Relaxed structures: amorphous SiO2/HfO2 with an oxide layer of 50% Ac and 50% Nb

Each slab has the added oxide between SiO2 below and HfO2 above. Learned potentials melted, quenched and relaxed it. DFT then relaxed only its middle, for up to 12 steps.

A slab (Ac4Hf24Nb4O112Si24), relaxed in r2SCAN:
168
Lattice="10.5 0 0 0 10.5 0 0 0 30" pbc="T T F"
O 0.204 5.249 5.339
O 2.096 7.242 5.472
O 9.776 2.42 5.594
O 7.091 1.838 5.74
O 10 7.893 5.695
O 7.37 8.236 5.677
O 4.869 7.239 5.808
O 8.949 10.359 5.803
Si 0.604 6.722 5.96
Si 8.625 1.405 6.226
Si 10.411 3.842 6.176
O 4.255 3.054 6.344
Si 3.409 7.758 6.317
Si 8.78 8.806 6.276
O 3.461 9.398 6.342
Si 6.324 7.329 6.53
Si 5.748 2.313 6.627
O 7.015 5.874 6.719
O 1.421 3.504 6.759
O 5.224 0.851 7.148
O 9.135 4.276 7.089
O 2.651 1.291 7.335
Si 2.862 2.906 7.266
Si 3.783 0.12 7.373
O 6.499 3.457 7.499
Si 7.624 4.631 7.543
O 0.657 6.54 7.577
O 3.221 7.095 7.795
O 8.755 1.414 7.869
O 8.639 8.682 7.925
O 6.136 8.044 7.994
Si 1.826 6.92 8.618
O 3.176 3.6 8.724
O 3.758 9.966 8.834
Si 7.291 8.768 8.884
O 7.843 4.937 9.107
O 1.499 8.414 9.134
O 7.026 10.352 9.132
Si 8.226 0.957 9.311
O 1.846 5.76 9.696
Si 2.51 9.507 9.749
O 7.849 2.33 10.037
O 1.582 0.267 10.138
Si 2.78 4.483 10.066
O 9.405 0.236 10.154
O 7.62 8.1 10.277
Si 7.668 3.894 10.422
O 4.061 5.177 10.73
Si 0.234 0.083 11.022
O 6.2 3.929 11.04
O 3.094 8.721 11.056
O 1.907 3.662 11.165
O 6.282 6.419 11.585
O 8.681 4.161 11.713
Si 5.335 5.102 11.742
Si 6.871 7.876 11.674
O 0.305 9.101 11.739
O 5.636 8.926 11.883
O 0.291 1.125 12.244
Si 4.111 9.18 12.256
O 3.7 0.218 12.465
Si 1.741 3.782 12.794
O 8.001 8.178 12.794
Si 9.025 3.715 13.239
Nb 1.427 8.518 13.153
O 0.161 3.471 13.315
O 4.981 5.013 13.262
O 5.364 2.032 13.358
O 2.605 2.504 13.366
O 3.401 8.264 13.448
Si 3.886 1.51 13.462
O 2.134 5.152 13.461
O 8.611 2.201 13.784
Nb 10.302 1.141 14.104
O 0.512 7.406 14.144
Si 7.991 8.913 14.229
O 1.42 10.05 14.21
O 8.363 4.676 14.398
O 9.062 10.159 14.35
O 6.474 9.43 14.547
O 3.781 0.884 15.001
Ac 3.777 5.723 15.132
Ac 6.524 1.371 15.295
O 8.197 7.876 15.445
O 0.573 1.753 15.577
O 5.6 3.79 15.698
Nb 7.182 4.682 15.985
O 4.294 8.578 16.02
Nb 2.962 9.885 15.969
O 6.091 6.298 16.124
Hf 6.289 8.312 16.381
Ac 10.29 7.036 16.572
O 1.462 9.104 16.689
O 2.005 6.144 16.798
O 7.698 2.989 16.882
O 7.149 9.937 17.068
O 8.312 5.56 17.346
O 3.235 0.271 17.57
Ac 2.002 2.68 17.978
O 3.496 4.569 18.458
O 6.044 7.903 18.548
O 0.7 4.653 18.58
O 0.841 0.683 18.689
O 5.962 0.993 18.733
O 6.212 4.508 18.744
O 3.317 7.885 18.687
O 8.559 8.02 18.664
O 0.741 7.815 18.759
Hf 7.239 2.652 18.862
Hf 2.24 6.128 18.856
Hf 2.01 9.484 18.881
O 8.546 1.043 19.019
Hf 7.377 6.277 19.045
Hf 7.434 9.8 19.082
O 8.643 3.497 19.863
O 3.59 2.531 19.98
Hf 4.695 4.376 20.128
Hf 4.699 7.921 20.201
O 3.574 9.821 20.212
Hf 10.139 0.831 20.259
Hf 4.748 0.972 20.315
Hf 10.228 4.484 20.313
O 8.894 6.135 20.337
Hf 9.945 7.904 20.299
O 3.659 6.128 20.451
O 8.898 9.648 20.558
O 0.676 2.642 20.67
O 6.088 2.69 20.721
O 0.948 6.209 20.735
O 6.144 6.296 20.692
O 0.907 9.612 20.694
O 6.116 9.626 20.681
O 4.965 0.926 22.381
O 10.217 0.927 22.38
O 4.965 4.427 22.383
O 10.216 4.426 22.378
O 4.966 7.926 22.379
O 10.215 7.932 22.379
O 2.245 0.931 22.575
O 7.495 0.924 22.58
O 2.244 4.43 22.576
O 7.492 4.423 22.576
O 2.244 7.932 22.572
O 7.494 7.928 22.578
Hf 1.13 2.68 22.863
Hf 6.379 2.674 22.866
Hf 1.13 6.181 22.86
Hf 6.38 6.175 22.865
Hf 1.127 9.681 22.861
Hf 6.379 9.676 22.866
Hf 3.713 0.927 23.966
Hf 8.967 0.925 23.968
Hf 3.716 4.428 23.968
Hf 8.967 4.425 23.963
Hf 3.713 7.929 23.963
Hf 8.966 7.928 23.966
O 5.01 2.676 24.34
O 10.261 2.679 24.336
O 5.012 6.18 24.339
O 10.262 6.18 24.333
O 5.004 9.676 24.334
O 10.258 9.681 24.335
O 2.568 2.68 24.392
O 7.82 2.676 24.393
O 2.57 6.181 24.387
O 7.822 6.175 24.388
O 2.563 9.68 24.391
O 7.815 9.677 24.399

A slab (Ac4Hf24Nb4O112Si24), relaxed in r2SCAN:
168
Lattice="10.5 0 0 0 10.5 0 0 0 30" pbc="T T F"
O 7.592 0.254 5.446
O 5.003 0.852 5.436
O 8.409 8.034 5.451
O 2.281 0.068 5.723
O 10.147 10.115 5.672
O 7.334 5.437 5.823
O 4.732 4.597 5.886
O 6.743 2.852 5.992
Si 8.635 9.6 5.974
Si 6.46 1.243 6.106
Si 3.574 0.929 6.235
O 3.147 2.494 6.19
O 2.041 4.934 6.16
O 9.927 5.965 6.256
Si 8.407 6.592 6.282
Si 6.264 4.363 6.441
Si 3.355 4.049 6.575
Si 0.918 10.482 6.621
Si 0.693 5.272 7.027
O 0.814 1.424 7.343
O 8.428 9.501 7.583
O 3.861 0.274 7.71
O 6.341 0.931 7.699
O 0.218 3.897 7.692
O 7.872 6.981 7.774
O 0.94 9.397 7.825
O 5.873 8.886 7.89
O 6.105 4.55 8.073
O 3.555 4.084 8.2
O 1.153 6.205 8.255
Si 7.405 8.448 8.278
Si 0.314 2.493 8.433
Si 5.293 10.36 8.351
O 9.287 2.164 8.826
Si 4.897 4.13 9.114
Si 0.69 9.318 9.411
O 1.336 2.582 9.656
O 5.404 2.702 9.755
Si 0.921 6.444 9.828
O 9.938 10.259 9.761
O 0.183 7.878 9.921
O 7.541 8.55 9.862
O 4.715 10.459 9.907
Si 9.158 1.131 10.091
O 2.12 9.631 10.141
O 7.571 1.049 10.339
O 4.807 5.089 10.414
O 0.025 5.272 10.515
O 2.29 6.617 10.708
Si 3.318 10.462 10.843
Si 6.475 2.153 10.857
Si 1.149 2.173 11.213
O 10.109 1.618 11.34
O 5.816 7.296 11.334
Si 7.184 8.2 11.411
O 2.481 1.264 11.452
O 7.386 3.339 11.456
Si 5.224 5.881 11.768
O 5.653 1.474 12.066
Si 0.106 4.774 12.074
O 6.718 9.583 12.121
O 1.075 3.464 12.175
O 8.412 7.57 12.177
O 4.011 9.873 12.203
Si 2.371 6.72 12.346
Si 5.491 10.464 12.645
O 9.135 4.705 12.736
O 3.854 6.046 12.704
O 6.295 5.191 12.803
O 1.018 5.892 12.837
Si 7.59 4.114 12.878
O 2.159 8.091 13.119
Ac 9.992 8.095 13.851
O 5.445 0.014 14.233
O 9.593 0.953 14.223
O 7.398 3.358 14.256
O 4.468 2.688 14.711
O 5.773 7.647 14.989
O 8.085 9.227 15.037
Ac 3.534 9.073 15.065
O 1.01 9.553 15.307
Ac 7.267 1.152 15.4
O 0.257 6.401 15.362
O 1.728 1.843 15.492
Ac 4.937 5.413 15.451
Nb 0.239 0.705 15.573
O 2.675 4.3 16.006
Nb 3.458 2.479 16.122
O 2.973 6.863 16.06
Nb 7.019 8.318 16.294
Nb 1.415 5.709 16.511
O 3.915 0.676 16.781
O 6.289 9.865 16.946
O 9.483 0.645 16.973
O 0.177 4.193 17.028
O 8.603 7.439 17.025
O 4.885 3.545 17.197
O 5.677 7.033 17.498
O 0.985 6.412 18.281
O 3.104 9.063 18.634
O 3.016 2.235 18.695
O 8.344 2.308 18.704
Hf 9.853 3.784 18.695
Hf 9.675 7.542 18.74
O 0.369 9.26 18.676
Hf 4.178 0.374 18.782
O 0.393 2.006 18.812
O 3.559 5.64 18.932
O 8.827 5.596 18.924
O 8.351 9.214 18.869
Hf 9.652 0.391 19.05
Hf 4.522 7.537 19.003
Hf 4.409 3.731 19.123
O 5.478 1.798 19.495
O 5.438 9.477 19.547
O 6.14 4.203 19.997
O 0.776 4.125 20.125
Hf 1.91 5.832 20.241
Hf 1.744 2.156 20.306
Hf 7.207 2.345 20.313
O 6.076 7.156 20.262
Hf 1.73 9.151 20.259
Hf 7.466 5.666 20.375
Hf 7.144 9.014 20.386
O 0.663 7.412 20.501
O 0.559 0.364 20.633
O 3.128 0.435 20.632
O 8.17 0.475 20.717
O 3.202 3.829 20.819
O 3.225 7.487 20.777
O 8.539 7.461 20.763
O 8.519 3.884 20.864
O 2.042 2.181 22.437
O 7.29 2.185 22.448
O 2.039 5.685 22.442
O 2.037 9.176 22.437
O 7.286 5.687 22.454
O 7.285 9.18 22.45
O 4.571 2.18 22.639
O 9.818 2.182 22.643
O 4.569 5.681 22.635
O 9.815 5.682 22.642
O 4.566 9.178 22.644
O 9.813 9.178 22.646
Hf 3.457 0.429 22.921
Hf 8.705 0.43 22.932
Hf 3.455 3.93 22.92
Hf 8.703 3.931 22.935
Hf 3.452 7.429 22.923
Hf 8.699 7.43 22.937
Hf 0.795 2.178 24.026
Hf 6.04 2.179 24.032
Hf 0.79 5.679 24.028
Hf 6.035 5.679 24.035
Hf 0.793 9.176 24.027
Hf 6.039 9.178 24.035
O 2.088 0.427 24.391
O 7.335 0.432 24.403
O 2.088 3.926 24.395
O 7.335 3.927 24.41
O 2.088 7.432 24.401
O 7.335 7.434 24.415
O 4.893 0.431 24.454
O 10.148 0.43 24.455
O 4.892 3.932 24.452
O 10.147 3.932 24.457
O 4.891 7.426 24.454
O 10.146 7.427 24.459

A slab (Ac4Hf24Nb4O112Si24), relaxed in r2SCAN:
168
Lattice="10.5 0 0 0 10.5 0 0 0 30" pbc="T T F"
O 1.678 7.81 5.189
O 2.26 10.498 5.422
O 1.025 2.388 5.631
O 1.518 5.007 5.687
O 9.948 6.637 5.654
O 4.038 8.484 5.841
Si 2.509 8.99 5.947
O 7.526 5.428 5.96
Si 1.042 6.544 5.97
Si 2.102 1.363 6.297
O 3.497 2.172 6.287
O 5.216 6.1 6.322
O 5.687 0.768 6.447
O 5.747 3.474 6.362
Si 0.705 3.779 6.406
O 9.637 4.157 6.38
Si 9.001 5.64 6.508
Si 6.244 4.941 6.807
Si 4.938 7.596 6.849
Si 4.978 2.168 6.901
O 6.199 8.6 7.122
O 2.074 9.091 7.5
O 1.365 6.654 7.569
Si 6.011 10.142 7.588
O 1.629 1.094 7.845
O 0.963 3.523 8.008
O 8.922 6.267 8
O 4.189 7.248 8.217
O 7.383 0.137 8.256
O 9.574 1.588 8.305
O 6.573 4.87 8.414
O 4.911 2.234 8.544
Si 1.471 7.997 8.495
Si 0.591 2.062 8.649
O 4.709 10.22 8.614
O 10.448 8.305 8.922
Si 8.236 1.189 9.124
O 7.428 2.584 9.308
Si 9.536 6.937 9.356
Si 4.525 1.022 9.562
Si 6.724 3.964 9.732
Si 3.871 7.244 9.797
O 2.372 7.897 9.843
O 3.082 0.938 10.214
O 0.793 2.036 10.239
O 10.155 5.6 10.176
O 3.723 5.752 10.333
O 8.556 7.588 10.499
O 8.681 0.809 10.627
O 5.398 3.807 10.608
O 7.722 4.8 10.678
O 4.987 8.046 10.669
O 5.558 1.124 10.786
Si 2.171 1.951 11.117
O 2.837 3.417 11.072
Si 4.059 4.457 11.246
Si 9.197 4.833 11.294
O 9.44 3.28 11.825
Si 8.856 1.736 11.953
Si 8.459 7.389 12.124
Si 5.704 8.351 12.102
O 6.575 9.721 12.069
Si 6.085 0.763 12.251
O 9.141 5.939 12.515
O 6.867 7.26 12.493
O 1.978 1.324 12.552
O 7.346 1.765 12.637
O 4.262 4.841 12.771
O 9.711 0.802 12.95
O 9.205 8.602 12.921
O 4.581 8.353 13.252
O 5.105 0.834 13.513
Si 9.499 9.937 13.819
Ac 2.806 10.174 13.93
Ac 4.471 6.219 14.559
O 0.324 9.816 14.765
O 8.411 10.2 14.99
O 2.564 7.748 15.098
Ac 6.558 1.22 15.59
O 3.429 1.169 15.768
O 6.601 5.989 15.764
O 4.965 3.813 16.141
O 7.798 3.338 16.154
O 2.111 3.666 16.185
Hf 9.929 10.092 16.718
Nb 3.485 2.643 16.812
Ac 10.292 3.71 16.906
Nb 6.631 4.604 16.867
Nb 2.226 7.585 16.905
O 4.075 6.755 17.127
O 8.661 8.423 17.215
O 1.196 9.106 17.192
O 8.315 0.77 17.33
O 0.53 1.304 17.328
O 1.1 6.188 17.259
O 5.224 1.653 17.619
O 8.285 5.449 17.797
Nb 8.239 7.193 18.478
O 2.896 2.388 18.706
O 5.838 4.733 18.744
O 6.349 7.428 18.869
O 2.704 7.664 18.993
O 0.015 4.606 19.052
Hf 4.519 6.402 19.09
O 9.989 10.074 19.067
O 2.925 5.074 19.203
O 10.032 7.326 19.213
O 6.328 10.143 19.176
Hf 8.14 0.76 19.3
Hf 1.149 1.003 19.285
O 2.971 10.428 19.258
Hf 4.766 1.046 19.446
Hf 1.204 6.234 19.516
O 9.622 2.123 19.561
O 6.839 2.179 19.802
O 8.122 7.816 20.498
Hf 2.939 3.673 20.639
Hf 6.309 3.879 20.637
O 1.313 2.456 20.733
Hf 10.039 3.671 20.709
O 4.579 7.737 20.677
Hf 6.325 8.8 20.653
Hf 9.978 8.819 20.701
Hf 2.879 8.956 20.671
O 4.589 2.548 20.782
O 1.217 7.709 21.009
O 8.184 4.607 21.052
O 4.684 5.081 21.117
O 8.233 10.25 21.135
O 1.121 10.254 21.08
O 1.196 4.992 21.204
O 4.692 10.225 21.172
O 2.927 3.816 22.803
O 6.429 3.817 22.804
O 9.929 3.818 22.806
O 2.929 9.067 22.792
O 6.426 9.069 22.792
O 9.929 9.072 22.79
O 2.928 1.093 22.986
O 6.428 1.093 22.99
O 9.928 1.097 22.988
O 2.929 6.34 22.997
O 6.429 6.341 22.996
O 9.929 6.343 22.986
Hf 1.178 5.226 23.287
Hf 4.678 5.227 23.288
Hf 8.179 5.226 23.288
Hf 1.177 10.478 23.274
Hf 4.677 10.477 23.272
Hf 8.178 10.48 23.273
Hf 2.928 2.559 24.382
Hf 6.428 2.559 24.384
Hf 9.929 2.559 24.386
Hf 2.929 7.815 24.379
Hf 6.429 7.815 24.378
Hf 9.929 7.814 24.373
O 1.177 9.105 24.744
O 4.676 9.106 24.746
O 8.175 9.105 24.742
O 1.178 1.409 24.805
O 4.677 1.41 24.802
O 8.178 1.41 24.806
O 1.179 3.852 24.759
O 4.677 3.852 24.757
O 8.177 3.852 24.76
O 1.174 6.665 24.808
O 4.679 6.665 24.811
O 8.182 6.666 24.808

A slab (Ac4Hf24Nb4O112Si24), relaxed in r2SCAN:
168
Lattice="10.5 0 0 0 10.5 0 0 0 30" pbc="T T F"
O 0.426 2.668 5.307
O 3.056 2.138 5.43
O 5.72 2.302 5.372
O 8.345 2.953 5.46
O 6.562 4.777 5.938
Si 6.883 3.196 6.068
Si 4.426 1.811 6.221
Si 9.728 3.36 6.168
Si 1.737 2.535 6.263
O 10.031 4.957 6.293
O 4.343 6.039 6.262
O 3.531 8.483 6.341
O 1.696 6.511 6.441
O 4.562 0.267 6.597
Si 3.181 6.99 6.843
O 1.871 3.975 7.032
Si 5.746 5.693 6.987
Si 0.891 5.282 7.133
O 1.403 1.349 7.339
O 6.633 6.939 7.475
Si 4.098 9.515 7.464
O 4.299 2.592 7.644
O 6.863 2.815 7.662
O 9.836 2.84 7.722
O 9.449 0.381 8.197
Si 0.095 1.511 8.295
O 5.412 4.876 8.348
O 5.341 8.984 8.353
Si 5.512 3.273 8.463
O 3.284 7.019 8.477
O 7.892 8.933 8.524
O 2.936 9.624 8.615
O 0.522 5.616 8.671
Si 6.588 8.017 8.679
Si 8.839 9.909 9.337
O 0.508 1.68 9.828
O 5.495 2.728 9.955
Si 3.36 6.905 10.105
O 10.049 9.106 10.089
O 2.872 2.791 10.241
O 6.615 7.42 10.18
Si 3.104 9.836 10.208
Si 0.604 5.579 10.265
O 7.98 0.192 10.473
O 4.152 0.504 10.556
O 1.982 6.319 10.675
Si 4.253 2.117 10.778
Si 1.356 2.658 10.796
O 0.629 4.079 10.814
O 4.547 6.102 10.846
O 3.592 8.392 10.768
O 9.878 6.331 11
O 1.763 10.083 11.075
Si 5.892 6.796 11.499
Si 0.311 9.493 11.472
Si 8.299 0.496 12.04
O 1.391 2.018 12.245
O 6.718 5.599 12.25
O 9.854 0.002 12.274
O 4.519 2.502 12.292
O 0.58 8.182 12.429
Si 9.974 6.946 12.501
O 8.092 1.958 12.576
O 5.651 7.863 12.705
O 8.6 7.543 13.042
O 7.382 10.069 13.075
O 0.094 5.771 13.454
O 4.229 0.408 13.825
Si 4.245 1.991 13.801
Si 6.461 5.381 13.838
Si 1.371 1.907 13.851
Ac 3.673 8.719 13.918
O 4.847 5.109 14.023
O 1.363 0.388 14.335
O 2.796 2.694 14.269
Nb 7.374 8.537 14.259
O 0.081 2.792 14.351
O 7.484 4.324 14.527
O 5.276 2.707 14.78
Ac 7.598 1.853 14.87
O 6.841 6.617 14.908
Nb 10.49 4.651 14.99
O 8.65 9.182 15.348
O 5.848 9.133 15.372
Nb 3.877 4.52 15.58
O 1.636 4.654 15.671
O 3.515 6.368 15.861
O 9.516 6.011 15.987
O 9.147 3.659 16.313
O 3.18 9.054 16.32
Ac 0.399 9.9 16.289
O 5.545 4.64 16.615
Hf 7.604 5.231 16.551
O 5.961 1.245 16.906
O 3.644 3.028 16.866
O 1.187 1.694 17.014
O 1 7.507 17.006
O 8.846 1.186 17.229
Hf 5.273 9.868 17.222
Nb 2.929 7.478 17.525
Hf 10.11 2.619 17.788
Hf 5.58 2.899 17.909
O 8.012 6.635 17.927
Hf 10.034 6.531 18.019
Hf 2.745 1.948 18.335
O 7.241 4.068 18.307
O 4.604 8.264 18.319
O 3.302 5.781 18.362
O 7.001 9.594 18.354
O 3.801 0.297 18.498
O 0 4.665 18.508
O 10.27 10.133 18.658
Hf 8.247 0.472 19.091
O 2.092 8.18 19.181
O 4.122 3.229 19.297
O 6.679 1.856 19.515
O 1.218 2.469 19.47
O 9.202 2.441 19.685
O 9.885 7.416 19.77
Hf 3.872 5.202 20.155
Ac 7.011 7.739 20.174
Hf 0.339 9.106 20.241
Hf 7.411 3.541 20.345
Hf 3.796 8.99 20.285
Hf 0.294 3.914 20.435
O 4.552 7.076 20.474
O 5.822 4.774 20.766
O 1.976 4.933 20.847
O 5.529 9.736 20.818
O 8.939 9.973 20.777
O 8.97 4.771 20.87
O 2.07 10.016 20.888
O 0.279 3.49 22.499
O 3.781 3.49 22.495
O 7.289 3.488 22.499
O 0.278 8.741 22.488
O 3.78 8.742 22.489
O 7.284 8.737 22.491
O 0.278 0.768 22.682
O 3.783 0.768 22.684
O 7.282 0.765 22.68
O 0.277 6.015 22.69
O 3.778 6.014 22.692
O 7.281 6.014 22.691
Hf 2.026 4.901 22.981
Hf 5.529 4.902 22.982
Hf 9.029 4.897 22.985
Hf 9.03 10.148 22.968
Hf 2.028 10.154 22.969
Hf 5.531 10.151 22.972
Hf 0.279 2.233 24.078
Hf 3.781 2.237 24.077
Hf 7.282 2.23 24.078
Hf 0.277 7.489 24.074
Hf 3.777 7.49 24.075
Hf 7.28 7.487 24.077
O 2.026 8.781 24.441
O 5.525 8.783 24.447
O 9.029 8.78 24.447
O 2.029 1.087 24.497
O 5.534 1.086 24.5
O 9.028 1.081 24.498
O 2.031 3.528 24.452
O 5.529 3.528 24.452
O 9.03 3.525 24.46
O 2.026 6.34 24.505
O 5.529 6.342 24.504
O 9.027 6.338 24.508

A slab (Ac4Hf24Nb4O112Si24), relaxed in r2SCAN:
168
Lattice="10.5 0 0 0 10.5 0 0 0 30" pbc="T T F"
O 8.34 2.939 5.247
O 9.342 5.638 5.486
O 2.795 9.296 5.677
O 4.373 0.968 5.835
O 0.444 3.66 5.845
O 0.24 7.899 5.81
Si 9.357 4.074 5.933
O 2.63 5.498 5.951
O 7.881 7.636 6.207
O 5.598 9.187 6.257
O 5.832 3.13 6.375
Si 9.432 7.019 6.354
Si 4.148 9.952 6.382
O 2.979 3.093 6.451
O 5.072 6.774 6.544
Si 1.552 8.604 6.55
Si 1.805 4.212 6.576
Si 4.413 2.364 6.683
Si 7.42 2.819 6.655
Si 6.339 7.835 6.821
Si 3.541 6.37 6.999
O 8.438 3.956 7.331
O 2.469 7.542 7.414
O 0.802 9.751 7.413
O 7.462 1.465 7.588
O 9.897 6.681 7.894
O 1.189 4.68 8.033
O 3.784 10.035 7.975
O 4.423 2.023 8.271
O 3.766 5.393 8.274
O 6.7 7.83 8.399
O 9.77 1.144 8.639
Si 0.62 0.262 8.652
O 1.883 1.278 8.653
Si 3.447 0.871 8.836
Si 0.252 5.694 8.894
Si 8.202 1.289 9.043
O 6.09 5.593 9.575
Si 4.501 5.32 9.683
O 1.212 6.663 9.842
Si 6.829 7.034 9.759
O 7.727 10.431 9.935
O 7.778 2.475 10.038
O 9.982 4.828 10.053
O 8.327 6.648 10.131
O 0.838 10.128 10.126
O 3.48 0.51 10.41
O 4.132 3.903 10.36
O 4.055 6.512 10.661
O 6.409 8.172 10.801
Si 2.199 10.18 11.026
Si 8.899 5.481 11.09
O 2.7 8.652 11.07
Si 1.624 7.418 11.218
Si 7.212 9.527 11.242
Si 7.483 2.826 11.609
O 7.871 4.401 11.658
O 0.364 8.205 11.814
Si 4.403 3.567 11.919
O 5.849 2.831 12.022
O 8.47 8.993 12.169
O 6.098 10.195 12.209
Si 3.927 6.432 12.287
O 9.334 6.283 12.431
O 2.297 6.5 12.407
O 1.907 0.355 12.474
O 3.189 2.731 12.555
Si 9.566 7.878 12.713
O 8.143 1.951 12.752
O 4.478 4.972 12.754
O 4.792 7.591 12.984
Si 2.741 1.427 13.443
Nb 4.912 9.41 13.649
O 4.216 0.781 13.769
O 9.88 8.155 14.245
Ac 10.14 0.226 14.569
O 1.77 1.731 14.655
Ac 6.378 2.116 14.663
O 3.436 9.009 14.722
O 6.223 9.612 14.901
O 8.348 1.444 15.581
O 5.996 4.382 15.626
O 7.671 6.82 15.819
O 2.183 6.484 16.129
O 1.192 9.249 16.241
O 8.617 9.422 16.263
O 5.197 7.485 16.448
Hf 3.199 8.06 16.451
Nb 7.015 8.53 16.483
Ac 10.194 6.954 16.56
Nb 6.412 5.623 16.866
O 10.374 0.906 17.038
Ac 2.661 4.163 17.03
O 6.219 1.81 17.146
O 0.257 4.645 17.121
O 3.208 0.785 17.224
Nb 1.486 0.117 17.542
Hf 8.156 0.913 17.502
O 6.4 9.94 17.703
O 4.923 5.426 18.012
O 7.781 5.107 18.053
O 7.405 7.663 18.235
O 2.604 8.851 18.224
Hf 4.921 1.04 18.475
O 1.324 2.676 18.597
O 8.635 2.521 18.702
O 3.982 2.759 18.872
Hf 10.168 3.933 18.894
O 8.629 9.879 18.888
O 2.602 5.808 18.978
O 10.031 6.068 19.298
O 1.065 0.001 19.43
O 4.769 9.615 19.529
Hf 6.739 9.09 19.667
O 6.477 1.075 19.831
Hf 4.591 5.815 19.968
Hf 7.903 6.087 19.996
O 6.297 4.52 20.228
O 6.107 7.192 20.237
Hf 2.798 9.349 20.204
Hf 2.485 2.728 20.268
Hf 7.366 2.783 20.351
Hf 1.36 6.21 20.446
Hf 9.9 9.659 20.36
O 0.932 4.191 20.527
O 0.93 8.199 20.477
O 3.251 0.848 20.743
O 8.788 4.282 20.712
O 8.615 7.985 20.746
O 3.46 7.5 20.803
O 9.089 0.882 20.929
O 3.586 4.338 20.908
O 2.224 2.563 22.444
O 7.475 2.563 22.434
O 2.225 6.062 22.445
O 7.476 6.063 22.434
O 2.224 9.565 22.445
O 7.475 9.564 22.434
O 4.75 2.559 22.639
O 10.002 2.56 22.634
O 4.75 6.058 22.637
O 10.003 6.06 22.632
O 4.749 9.559 22.639
O 10.001 9.558 22.635
Hf 3.636 0.809 22.931
Hf 8.889 0.809 22.919
Hf 3.636 4.308 22.93
Hf 8.889 4.309 22.919
Hf 3.638 7.808 22.929
Hf 8.889 7.809 22.918
Hf 0.972 2.558 24.027
Hf 6.226 2.558 24.021
Hf 0.971 6.058 24.026
Hf 6.225 6.058 24.02
Hf 0.972 9.558 24.027
Hf 6.226 9.557 24.021
O 2.266 0.812 24.403
O 7.519 0.811 24.391
O 10.325 0.809 24.447
O 2.266 4.309 24.402
O 7.518 4.311 24.389
O 10.325 4.31 24.448
O 2.266 7.811 24.401
O 7.518 7.81 24.388
O 10.324 7.808 24.449
O 5.079 0.808 24.452
O 5.079 4.308 24.452
O 5.078 7.808 24.452
